Relaxed structures from a DFT study of interstitial H in amorphous In-Zn oxide (In:Zn = 1:1)

They can include metastable forms and reference structures, such as a clean host or a free molecule. Learned potentials proposed many of the starting structures, and made any amorphous part.

A periodic cell (HIn36O90Zn36, charge -1), relaxed in HSE06:
163
Lattice="12.6765 0 0 0 12.6765 0 0 0 12.6765" pbc="T T T"
In 7.786 3.251 0
O 12.666 1.519 0.074
O 11.902 4.954 0.098
O 11.548 9.173 0.149
Zn 12.528 10.933 0.072
Zn 1.841 1.745 0.515
O 8.675 5.007 0.648
Zn 7.106 10.323 0.825
In 1.125 5.268 0.889
O 0.925 7.433 0.865
O 5.695 6.591 1.021
In 4.403 4.939 1.196
O 3.502 9.802 1.348
Zn 7.67 6.45 1.389
Zn 10.449 5.018 1.461
O 9.697 0.394 1.597
Zn 11.641 1.005 1.636
O 4.904 1.21 1.723
Zn 2.474 8.178 1.688
O 8.926 9.703 1.718
In 4.062 11.871 1.718
Zn 11.95 8.055 1.753
O 12.255 11.719 1.799
O 2.366 0.406 1.896
O 10.963 3.096 1.85
O 1.813 3.259 1.855
O 7.512 2.424 1.954
O 6.24 11.376 2.127
O 10.508 6.813 2.251
Zn 6.695 0.672 2.377
In 10.335 11.159 2.43
O 3.398 6.52 2.489
Zn 9.401 2.193 2.604
Zn 3.431 2.317 2.694
Zn 5.283 7.335 2.737
O 0.457 5.532 2.806
O 4.796 3.885 2.977
Zn 0.994 12.46 3.004
O 7.519 7.064 3.219
O 11.225 9.3 3.208
In 0.118 3.438 3.283
In 9.273 8.331 3.311
O 12.432 1.363 3.516
Zn 6.814 3.476 3.462
O 1.703 8.553 3.507
Zn 3.274 9.596 3.848
Zn 11.456 6.194 3.934
O 5.086 8.751 3.93
O 4.088 11.372 3.86
In 1.966 6.343 4.094
In 6.314 10.561 4.085
O 6.597 0.175 4.339
O 8.567 2.671 4.329
O 11.167 4.323 4.279
Zn 0.143 9.526 4.259
O 10.182 12.032 4.309
O 3.391 1.887 4.577
O 8.223 9.762 4.621
O 0.646 11.431 4.598
O 1.391 4.211 4.942
Zn 4.568 4.559 4.867
O 6.528 4.735 4.912
In 4.595 0.344 5.047
O 9.856 7.114 4.982
In 7.94 6.24 5.142
O 0.193 6.807 5.248
In 11.75 0.392 5.295
O 3.733 6.276 5.464
In 7.929 1.179 5.68
In 10.052 3.54 5.726
O 2.9 9.256 5.934
In 9.489 10.918 5.888
In 4.777 8.186 5.99
In 2.119 2.682 6.071
O 5.918 10.091 6.132
In 2.065 11.153 6.089
O 12.534 9.217 6.197
H 2.956 12.609 6.186
O 0.699 1.184 6.308
O 10.073 1.554 6.267
Zn 0.302 5.179 6.35
Zn 11.106 7.867 6.27
O 6.766 7.392 6.423
O 6.516 2.363 6.567
O 8.753 4.901 6.642
O 3.913 3.63 6.718
Zn 1.454 8.076 6.672
Zn 7.678 9.064 6.717
Zn 6.952 4.162 6.922
O 8.117 12.156 6.934
O 5.01 0.15 7.034
O 10.985 11.91 7.019
O 9.601 9.2 7.137
O 11.473 4.284 7.167
O 1.64 6.155 7.504
Zn 12.018 10.412 7.575
In 3.663 5.53 7.674
In 6.25 11.371 7.747
In 4.916 2.06 7.867
O 1.073 11.401 7.861
O 4.467 7.548 8.013
O 1.394 3.055 8.137
Zn 9.997 5.529 8.096
O 11.383 7.05 8.073
In 9.854 0.634 8.223
O 5.847 5.105 8.194
In 1.028 0.788 8.319
In 6.523 7.16 8.595
O 1.644 8.663 8.674
O 6.806 9.448 8.677
O 8.491 2.114 8.76
O 3.13 1.322 8.861
In 12.153 3.419 8.927
Zn 0.525 7.051 8.871
O 8.585 6.782 8.952
O 11.735 1.331 9.137
In 10.096 8.306 9.143
Zn 3.514 8.635 9.269
O 11.739 9.879 9.422
O 6.129 12.154 9.672
O 5.514 2.402 9.828
O 10.608 4.589 9.789
O 3.534 4.881 9.774
In 1.197 10.43 9.756
Zn 7.183 1.162 9.883
O 3.418 10.564 9.905
O 9.074 12.38 9.934
In 2.427 3.129 10.103
Zn 9.281 3.183 10.095
In 5.696 4.454 10.296
Zn 10.436 11.036 10.26
O 1.289 12.554 10.279
O 9.118 9.551 10.437
In 3.466 12.642 10.381
In 7.233 10.556 10.518
O 6.273 6.502 10.588
O 0.481 3.408 10.744
O 0.734 6.688 10.741
O 7.795 4.263 10.777
Zn 12.353 0.74 11.008
Zn 11.658 5.761 11.048
Zn 2.729 6.302 11.017
In 8.453 6.211 11.077
O 10.336 7.195 11.091
O 3.738 7.955 11.155
O 3.131 1.882 11.674
O 11.192 12.014 11.734
O 1.341 10.008 11.807
O 7.178 1.322 11.926
O 9.766 2.373 11.858
Zn 0.418 8.265 11.851
In 3.737 9.946 11.949
Zn 5.753 7.686 12.014
O 5.919 9.635 12.004
In 9.234 0.311 12.134
O 4.276 12.1 12.226
In 5.124 1.641 12.346
O 8.273 11.157 12.258
Zn 11.563 3.079 12.403
In 9.562 8.935 12.408
O 5.572 3.752 12.467
O 2.853 5.11 12.525
O 7.951 7.665 12.548

A periodic cell (HIn36O90Zn36, charge -1), relaxed in r2SCAN:
163
Lattice="12.6765 0 0 0 12.6765 0 0 0 12.6765" pbc="T T T"
In 7.75 3.215 0.066
Zn 12.565 10.933 0.101
O 11.63 5.049 0.231
O 11.547 9.183 0.216
Zn 1.786 1.735 0.535
In 0.963 5.277 0.841
O 5.652 6.662 0.92
O 0.913 7.445 0.864
Zn 7.146 10.295 0.897
In 4.312 5.034 0.986
Zn 7.605 6.405 1.412
O 3.427 9.859 1.399
O 9.812 0.277 1.586
Zn 11.748 0.946 1.63
O 4.907 1.202 1.644
O 8.328 4.636 1.556
Zn 10.301 4.891 1.738
Zn 2.432 8.226 1.721
O 8.941 9.643 1.689
In 4.015 11.908 1.744
O 1.733 3.312 1.789
Zn 11.948 8.034 1.812
O 2.349 0.476 1.923
O 7.6 2.124 1.888
O 10.994 2.968 1.857
O 12.378 11.677 1.864
O 6.15 11.319 2.144
Zn 6.657 0.561 2.321
O 10.462 6.804 2.287
In 10.412 11.069 2.44
O 3.394 6.554 2.453
Zn 9.463 1.984 2.618
Zn 3.472 2.375 2.555
O 4.767 3.928 2.646
Zn 5.29 7.464 2.616
O 0.433 5.565 2.811
Zn 7.153 3.585 3.106
Zn 1.091 12.449 3.112
In 0.115 3.441 3.271
O 7.409 7.081 3.254
In 9.226 8.261 3.312
O 11.283 9.263 3.288
O 12.519 1.35 3.531
O 1.699 8.594 3.558
Zn 11.451 6.227 3.94
O 5.015 8.821 3.863
Zn 3.225 9.713 3.89
In 1.933 6.38 4.085
In 6.279 10.592 4.13
O 4.002 11.533 4.055
O 11.072 4.35 4.153
Zn 4.691 4.945 4.249
O 6.668 0.128 4.316
O 8.649 2.618 4.287
Zn 0.22 9.696 4.329
O 10.306 12.01 4.316
O 3.515 2.063 4.455
O 8.307 9.826 4.512
O 6.512 4.517 4.635
O 0.922 11.558 4.809
O 1.393 4.221 4.943
In 4.797 0.66 5.112
In 7.894 5.936 5.127
O 9.733 7.045 5.053
O 0.141 6.79 5.242
In 11.817 0.393 5.32
O 3.782 6.2 5.381
In 7.896 1.21 5.668
In 10.146 3.483 5.704
In 2.088 2.576 5.933
In 4.804 8.126 5.912
In 9.519 10.965 5.913
O 3.017 9.349 5.981
O 6.155 9.834 6.096
Zn 11.141 7.823 6.204
Zn 7.89 8.767 6.24
O 12.529 9.188 6.182
In 2.64 11.44 6.236
O 9.951 1.53 6.306
O 6.764 7.222 6.327
Zn 0.348 5.202 6.355
O 0.194 1.735 6.456
H 4.634 3.386 6.473
O 6.119 1.99 6.634
O 8.68 4.641 6.694
Zn 1.527 8.25 6.718
O 4.733 12.131 6.845
O 2.722 0.848 6.898
O 8.099 12.157 6.939
O 3.827 3.45 7.018
O 9.591 9.192 7.067
O 11.028 11.951 7.07
O 11.523 4.311 7.152
Zn 7.156 3.592 7.526
O 1.689 6.149 7.468
Zn 12.152 10.477 7.487
In 3.704 5.495 7.684
In 6.335 11.119 7.718
O 1.205 11.396 7.767
O 4.469 7.49 7.945
Zn 10.005 5.514 8.008
O 11.419 7.037 8.02
In 4.53 1.404 8.131
In 9.829 0.706 8.227
In 0.94 0.797 8.223
O 5.942 4.982 8.182
In 6.548 7.155 8.49
O 1.553 2.848 8.644
O 8.309 2.283 8.676
O 1.709 8.634 8.684
O 8.637 6.821 8.792
Zn 0.542 7.04 8.828
In 12.19 3.442 8.941
O 6.556 9.327 8.888
In 10.164 8.364 9.059
O 11.661 1.397 9.213
Zn 3.652 8.684 9.218
O 11.747 9.954 9.348
O 6.25 12.117 9.546
O 10.516 4.583 9.714
In 1.224 10.427 9.716
O 3.556 5.041 9.802
Zn 7.15 1.143 9.867
O 5.457 2.367 9.853
O 3.425 10.53 9.905
O 9.119 12.528 9.963
Zn 9.249 3.176 10.126
Zn 10.416 11.075 10.221
O 1.251 12.581 10.184
In 3.428 0.003 10.292
In 5.694 4.451 10.281
O 9.112 9.569 10.395
O 6.33 6.52 10.503
In 2.274 3.534 10.556
In 7.153 10.499 10.576
O 0.709 6.761 10.725
O 0.24 3.87 10.892
O 7.854 4.324 10.938
In 8.514 6.284 10.862
Zn 12.302 0.671 10.986
Zn 11.678 5.675 11.039
Zn 2.676 6.484 10.967
O 10.424 7.231 10.982
O 3.8 7.999 11.15
O 3.024 1.968 11.701
O 1.328 10.014 11.793
O 11.184 11.952 11.762
O 7.167 1.306 11.873
O 9.719 2.4 11.887
Zn 5.748 7.69 11.907
Zn 0.345 8.29 11.851
In 3.703 9.979 11.977
O 5.919 9.612 12.125
In 9.22 0.308 12.166
In 5.079 1.625 12.233
O 4.171 12.118 12.212
O 8.24 11.152 12.265
O 5.531 3.768 12.388
O 2.671 5.072 12.354
In 9.585 8.9 12.373
Zn 11.492 3.126 12.463
O 8.086 7.469 12.553
O 12.636 1.544 12.666

A periodic cell (HIn36O90Zn36, charge -1), relaxed in HSE06:
163
Lattice="12.6765 0 0 0 12.6765 0 0 0 12.6765" pbc="T T T"
In 7.758 3.205 0.076
Zn 12.556 10.926 0.072
O 11.664 5.06 0.244
O 11.53 9.182 0.196
Zn 1.772 1.782 0.539
In 0.967 5.294 0.913
O 5.653 6.659 0.924
O 0.906 7.449 0.858
Zn 7.137 10.32 0.866
In 4.32 5.035 0.986
O 3.42 9.883 1.341
Zn 7.604 6.411 1.425
O 9.831 0.276 1.568
Zn 11.757 0.95 1.617
O 4.921 1.184 1.579
O 8.346 4.643 1.551
Zn 10.323 4.928 1.747
Zn 2.406 8.267 1.716
O 8.942 9.666 1.679
In 4.018 11.912 1.696
O 1.641 3.341 1.797
Zn 11.934 8.027 1.786
O 12.396 11.675 1.848
O 2.384 0.53 1.935
O 7.621 2.126 1.895
O 11 3.008 1.895
O 6.148 11.31 2.141
Zn 6.64 0.574 2.317
O 10.492 6.806 2.342
O 3.391 6.608 2.445
In 10.418 11.085 2.417
Zn 9.485 1.971 2.607
Zn 3.47 2.325 2.568
Zn 5.267 7.476 2.61
O 4.622 3.933 2.652
O 0.445 5.639 2.892
Zn 7.298 3.616 3.116
Zn 1.095 12.499 3.094
O 11.263 9.283 3.231
In 0.105 3.458 3.304
O 7.448 7.105 3.262
In 9.239 8.286 3.306
O 12.494 1.359 3.528
O 1.687 8.659 3.541
O 5.009 8.813 3.879
Zn 3.234 9.739 3.894
Zn 11.518 6.28 4.042
O 4.03 11.546 4.028
In 2.004 6.407 4.08
In 6.264 10.591 4.12
O 11.138 4.4 4.241
Zn 0.189 9.791 4.234
O 6.673 0.139 4.308
O 8.689 2.618 4.292
Zn 4.692 4.893 4.28
O 10.335 11.984 4.311
O 3.54 2.029 4.476
O 8.291 9.824 4.528
O 6.545 4.568 4.562
O 0.945 11.596 4.79
O 1.415 4.165 4.935
O 9.778 7.049 5.037
In 4.818 0.64 5.125
In 7.899 5.979 5.137
In 11.818 0.395 5.314
O 3.776 6.184 5.395
O 0.416 6.864 5.42
In 7.893 1.22 5.664
In 10.152 3.498 5.725
In 2.108 2.539 5.935
In 4.768 8.111 5.924
In 9.509 10.978 5.905
O 2.995 9.378 5.959
O 12.32 9.31 6.056
O 6.095 9.845 6.085
In 2.635 11.455 6.235
O 9.931 1.55 6.307
O 6.752 7.233 6.336
Zn 10.996 7.927 6.269
Zn 7.823 8.82 6.276
Zn 0.416 5.14 6.367
O 0.207 1.71 6.453
H 4.669 3.307 6.529
Zn 1.344 8.403 6.517
O 6.136 1.995 6.643
O 8.679 4.664 6.676
O 2.708 0.816 6.901
O 4.734 12.143 6.852
O 8.075 12.153 6.894
O 3.849 3.393 7.045
O 9.529 9.226 7.104
O 10.995 11.99 7.063
O 11.529 4.299 7.162
Zn 12.098 10.508 7.489
Zn 7.178 3.587 7.555
In 6.337 11.126 7.701
O 1.177 11.369 7.741
In 3.701 5.415 7.769
O 1.629 5.607 7.82
O 4.446 7.429 7.936
Zn 10.03 5.507 8.024
O 11.403 7.065 8.001
In 0.923 0.764 8.221
In 9.854 0.756 8.229
In 4.507 1.379 8.169
O 5.946 4.965 8.21
In 6.54 7.134 8.493
O 1.653 8.587 8.492
O 8.335 2.304 8.701
O 1.583 2.725 8.716
Zn 0.579 6.956 8.749
O 8.633 6.811 8.807
O 6.59 9.313 8.839
In 12.268 3.468 8.929
In 10.159 8.344 9.094
O 11.669 1.433 9.204
Zn 3.571 8.63 9.166
O 11.729 9.945 9.332
O 6.302 12.086 9.529
O 10.563 4.576 9.714
In 1.203 10.368 9.664
Zn 7.173 1.126 9.867
O 5.481 2.356 9.875
O 3.625 4.994 9.896
O 3.375 10.482 9.853
O 9.153 12.56 9.944
Zn 9.287 3.196 10.154
Zn 10.402 11.075 10.221
O 1.218 12.52 10.165
In 5.729 4.435 10.31
In 3.373 12.652 10.276
O 9.114 9.561 10.409
O 6.344 6.518 10.504
In 2.287 3.521 10.558
In 7.149 10.464 10.552
O 0.711 6.795 10.686
O 0.274 3.891 10.882
In 8.509 6.292 10.873
Zn 12.298 0.676 10.969
O 7.879 4.335 10.969
Zn 11.715 5.676 11.039
Zn 2.651 6.451 10.996
O 10.415 7.218 10.989
O 3.772 7.988 11.112
O 3.029 1.984 11.723
O 1.309 9.995 11.74
Zn 0.327 8.28 11.841
O 11.176 11.96 11.752
O 7.177 1.312 11.878
O 9.726 2.399 11.914
Zn 5.714 7.677 11.895
In 3.689 9.966 11.926
In 9.222 0.309 12.15
O 5.912 9.601 12.088
In 5.084 1.636 12.182
O 8.223 11.169 12.228
O 4.134 12.091 12.168
O 5.555 3.767 12.408
O 2.66 5.091 12.416
In 9.576 8.898 12.378
Zn 11.501 3.143 12.489
O 8.104 7.464 12.565
O 12.63 1.55 12.653

A periodic cell (In36O90Zn36), relaxed in r2SCAN:
162
Lattice="12.6765 0 0 0 12.6765 0 0 0 12.6765" pbc="T T T"
In 7.728 3.21 0.075
Zn 12.603 10.955 0.13
O 11.629 9.192 0.234
O 11.599 5.061 0.257
Zn 1.743 1.73 0.498
Zn 7.198 10.228 0.838
In 0.931 5.303 0.857
O 0.955 7.468 0.873
O 5.634 6.568 0.984
In 4.217 4.989 1.192
O 3.441 9.848 1.305
O 9.829 0.258 1.55
Zn 7.584 6.354 1.474
Zn 11.776 0.953 1.633
O 8.345 4.593 1.584
O 8.987 9.657 1.636
Zn 2.471 8.251 1.75
O 10.997 2.954 1.832
O 1.609 3.29 1.763
Zn 10.314 4.912 1.806
In 4.011 11.825 1.771
O 2.348 0.466 1.863
O 7.582 2.07 1.86
Zn 12.036 8.075 1.868
O 12.409 11.702 1.89
O 4.937 1.096 1.954
O 6.185 11.2 2.126
Zn 6.817 0.385 2.229
O 10.492 6.866 2.269
In 10.438 11.092 2.447
O 3.361 6.591 2.466
Zn 9.489 1.949 2.56
Zn 3.214 2.312 2.669
Zn 5.284 7.346 2.723
O 0.435 5.598 2.834
O 4.393 3.848 2.897
Zn 7.301 3.551 3.145
Zn 1.126 12.516 3.15
In 0.062 3.466 3.284
O 7.434 7.144 3.26
In 9.26 8.29 3.324
O 11.303 9.311 3.314
O 12.49 1.363 3.553
O 1.692 8.616 3.58
O 4.992 8.759 3.909
Zn 11.48 6.282 3.965
Zn 3.212 9.675 4.008
O 4.034 11.444 3.967
O 10.987 4.412 4.079
In 1.972 6.35 4.117
In 6.312 10.469 4.098
O 6.793 0.022 4.244
O 8.737 2.581 4.239
O 10.247 12.047 4.333
Zn 0.246 9.74 4.365
O 3.164 1.641 4.494
O 6.534 4.611 4.484
O 8.315 9.777 4.57
In 4.869 0.605 4.698
Zn 4.621 4.509 4.745
O 0.963 11.614 4.847
O 1.322 4.212 4.949
In 7.889 6.003 5.116
O 9.77 7.056 5.057
In 11.797 0.4 5.34
O 0.172 6.823 5.272
O 3.762 6.236 5.428
In 8 1.135 5.578
In 10.15 3.526 5.686
In 9.526 10.931 5.931
In 2.043 2.607 6.009
In 4.774 8.104 5.961
O 3.028 9.449 6.066
O 6.099 9.854 6.111
Zn 11.136 7.839 6.247
O 12.509 9.222 6.202
In 2.666 11.588 6.279
O 9.952 1.593 6.379
O 6.355 2.154 6.394
Zn 0.36 5.247 6.4
O 6.753 7.219 6.387
Zn 7.829 8.817 6.402
O 0.188 1.728 6.474
O 3.863 3.626 6.57
O 4.792 12.353 6.636
O 8.686 4.688 6.68
Zn 1.521 8.304 6.732
O 8.101 12.152 6.954
O 9.585 9.19 7.13
O 11.003 11.962 7.076
O 2.73 0.938 7.215
O 11.509 4.343 7.153
In 4.634 1.816 7.529
Zn 7.207 3.632 7.482
O 1.677 6.195 7.523
Zn 12.143 10.499 7.524
In 3.669 5.442 7.665
In 6.263 11.206 7.669
O 1.172 11.463 7.777
Zn 9.997 5.549 8.016
O 4.473 7.455 8.001
O 11.404 7.065 8.073
In 9.747 0.676 8.252
In 0.886 0.861 8.273
O 5.924 4.846 8.331
In 6.533 7.178 8.541
O 1.498 2.957 8.656
O 1.708 8.708 8.708
O 8.14 2.216 8.752
O 8.617 6.833 8.831
O 6.718 9.382 8.796
Zn 0.54 7.102 8.864
In 12.126 3.466 8.963
In 10.138 8.389 9.118
O 11.626 1.396 9.246
Zn 3.608 8.676 9.226
O 11.778 9.954 9.377
O 4.805 1.807 9.58
O 6.076 12.066 9.554
O 10.424 4.558 9.727
In 1.288 10.539 9.712
Zn 6.873 1.134 9.842
O 3.545 5.022 9.832
O 3.496 10.656 9.859
O 9.093 12.413 9.951
Zn 9.145 3.155 10.11
O 1.468 0.053 10.182
In 3.67 0.106 10.302
Zn 10.452 11.035 10.268
In 5.606 4.557 10.416
O 6.311 6.57 10.549
In 7.204 10.526 10.548
In 2.24 3.533 10.591
O 9.149 9.551 10.59
O 0.725 6.778 10.753
O 0.193 3.888 10.913
O 7.745 4.308 10.946
In 8.499 6.242 10.873
Zn 12.379 0.667 10.971
Zn 2.683 6.482 11.034
O 10.423 7.172 10.995
Zn 11.701 5.668 11.06
O 3.782 8.03 11.132
O 3.053 1.967 11.731
O 11.24 11.972 11.75
O 6.937 1.478 11.766
O 1.37 10.092 11.764
O 9.652 2.393 11.878
Zn 0.446 8.339 11.861
In 3.767 10.025 11.925
Zn 5.721 7.663 12.014
In 9.266 0.31 12.113
O 5.954 9.574 12.072
O 4.276 12.187 12.249
O 7.964 11.441 12.27
O 2.664 5.06 12.404
Zn 11.449 3.139 12.47
O 5.423 3.776 12.454
In 9.706 8.674 12.466
In 5.006 1.631 12.581
O 12.604 1.557 12.638
O 8.104 7.371 12.604
